Relaxed structures: β-Al0.75In0.25GaO3/β-Al1.5In0.5O3 on β-Al1.5In0.5O3(001)

Each layer is strained to the substrate's lattice, and an alloy is one ordered cell. In a superlattice, the layers' middles were held while the interfaces relaxed.

Bulk beta-Al0.75In0.25GaO3, strained in its (001) plane (Al0.75In0.25GaO3), relaxed in r2SCAN:
{"group": "Pm", "cell": {"a": 5.804, "b": 3.035, "c": 12.283, "beta": 103.64}, "sites": [["Al", "1a", 0.6724, 0, 0.3341], ["Al", "1b", 0.3206, 0.5, 0.1592], ["Al", "1b", 0.7028, 0.5, 0.851], ["Ga", "1a", 0.2163, 0, 0.9181], ["Ga", "1a", 0.8025, 0, 0.0939], ["Ga", "1b", 0.1877, 0.5, 0.3929], ["Ga", "1b", 0.7813, 0.5, 0.5798], ["In", "1a", 0.3177, 0, 0.6582], ["O", "1a", 0.1211, 0, 0.1652], ["O", "1a", 0.241, 0, 0.4797], ["O", "1a", 0.4593, 0, 0.8407], ["O", "1a", 0.5621, 0, 0.174], ["O", "1a", 0.7253, 0, 0.4918], ["O", "1a", 0.8975, 0, 0.8501], ["O", "1b", 0.0798, 0.5, 0.666], ["O", "1b", 0.2662, 0.5, 0.0056], ["O", "1b", 0.4341, 0.5, 0.3184], ["O", "1b", 0.5919, 0.5, 0.6833], ["O", "1b", 0.7524, 0.5, 0.007], ["O", "1b", 0.8683, 0.5, 0.3307]]}

A superlattice of the two layers (22 Al, 10 Ga, 8 In and 60 O atoms), relaxed in r2SCAN:
100
Lattice="12.283 0 0 0 3.035 0 5.7469 0 28.2537" pbc="T T T"
O 8.147 1.518 0.485
O 1.756 0 0.603
Ga 10.968 0 1.206
Ga 4.608 1.518 1.17
O 5.614 0 1.389
O 11.951 1.518 1.514
Al 1.486 1.518 1.743
In 7.693 0 1.816
O 3.283 1.518 2.449
O 9.713 0 2.61
O 1.354 0 3.156
O 7.587 1.518 3.352
Al 3.15 0 3.795
Al 9.504 1.518 3.974
O 5.037 0 4.082
O 11.34 1.518 4.264
Ga 6.053 1.518 4.407
Ga 12.338 0 4.527
O 2.874 1.518 4.898
O 9.213 0 5.062
O 6.702 1.518 6.09
O 12.777 0 6.324
Ga 3.2 1.518 6.699
Ga 9.613 0 6.861
O 4.194 0 7
O 10.619 1.518 7.142
In 6.281 0 7.433
Al 12.43 1.518 7.449
O 1.947 1.518 8.089
O 8.329 0 8.232
O 12.282 0 8.811
O 6.214 1.518 8.979
Al 14.098 0 9.433
Al 8.122 1.518 9.605
O 3.679 0 9.732
O 9.971 1.518 9.884
Ga 4.692 1.518 10.058
Ga 10.96 0 10.155
O 13.801 1.518 10.525
O 7.817 0 10.686
O 5.306 1.518 11.761
O 11.357 0 11.948
Ga 14.18 1.518 12.294
Ga 8.22 0 12.48
O 2.853 0 12.686
O 9.208 1.518 12.729
In 4.949 0 13.129
Al 11 1.518 13.056
O 12.849 1.518 13.58
O 6.993 0 13.89
O 10.775 0 14.427
O 4.947 1.518 14.688
In 12.871 0 15.104
Al 6.819 1.518 15.281
O 14.993 0 15.495
O 8.661 1.518 15.509
Al 9.546 0 15.754
Al 3.575 1.518 15.802
O 6.549 0 16.402
O 12.462 1.518 16.433
O 9.927 0 17.492
O 4.039 1.518 17.461
Al 6.946 0 18.139
Al 12.946 1.518 18.077
O 13.811 0 18.378
O 7.826 1.518 18.363
Al 9.661 1.518 18.61
In 15.954 0 18.812
O 11.555 1.518 19.166
O 5.752 0 19.498
O 9.479 0 20.027
O 15.958 1.518 20.359
In 11.559 0 20.713
Al 5.569 1.518 20.915
O 13.703 0 21.146
O 7.404 1.518 21.162
Al 8.285 0 21.398
Al 14.571 1.518 21.465
O 5.306 0 22.045
O 11.21 1.518 22.069
O 8.679 0 23.141
O 15.058 1.518 23.116
Al 11.697 1.518 23.721
Al 5.699 0 23.787
O 12.565 0 24.037
O 6.575 1.518 24.025
Al 8.411 1.518 24.279
In 14.707 0 24.467
O 10.315 1.518 24.83
O 16.8 0 25.158
O 8.229 0 25.679
O 14.715 1.518 25.996
In 10.314 0 26.376
Al 16.64 1.518 26.546
O 12.453 0 26.813
O 6.192 1.518 26.868
Al 7.089 0 27.103
Al 13.339 1.518 27.111
O 16.347 0 27.651
O 9.822 1.518 27.696
